Trigonal Sc2Ir3In2 from first principles

This crystal was built from Sc2Ir3Sn2 (R3m; itself a constructed crystal) by replacing Sn by In.

Structure relaxed by r2SCAN in our DFT code. Relaxed separately: the hybrid HSE06 (our DFT code), PBEsol (VASP) and the machine-learned potential MACE-MPA-0.

Computing times, on virtual CPUs of a shared Intel Xeon server
Method | k-points | One run
r2SCAN (our DFT code) | 10×10×10 | 3 min on 2 CPUs
PBEsol (VASP) | 10×10×10 | not given
HSE06 (our DFT code) | 8×8×8 | 4 min on 8 CPUs
MACE-MPA-0 | n/a | under 1 s on 1 CPU
One run is the wall time to compute the 7-atom cell from scratch, at fixed geometry with those k-points, plus any analysis of its bands, orbitals and charges, which differs between methods.

HSE06 tends to make a metal's bands too wide and its moments too large, so a GGA is often nearer to measurement. The density of states is a broadened average over interpolated bands, and can be 20% or more from the value at the Fermi level itself.

{"space_group": "R3m (No. 160, hexagonal axes)", "abc_angstrom": [4.544, 4.544, 21.713], "angles": [90, 90, 120], "sites": [["Sc", "3a", 0, 0, 0.9996], ["Sc", "3a", 0, 0, 0.511], ["In", "3a", 0, 0, 0.7468], ["In", "3a", 0, 0, 0.2572], ["Ir", "3a", 0, 0, 0.8749], ["Ir", "3a", 0, 0, 0.383], ["Ir", "3a", 0, 0, 0.1284]]}

Formation energy (eV/atom): r2SCAN gives −0.705, HSE06 gives −0.747, PBEsol gives −0.589, MACE-MPA-0 gives −0.614
Volume per atom (Å³): r2SCAN gives 18.49, HSE06 gives 18.40, PBEsol gives 18.18, MACE-MPA-0 gives 18.79
Bulk modulus (GPa): MACE-MPA-0 gives 126
Density of states at E_F (states/eV per atom): r2SCAN gives 0.59, HSE06 gives 0.52, PBEsol gives 0.62

It has no band gap in r2SCAN, and the states at the Fermi level are mainly Ir d, In p and Sc d. It has none in HSE06 either.

At 0 K, MACE-MPA-0 finds no imaginary vibration in a supercell of 56 atoms.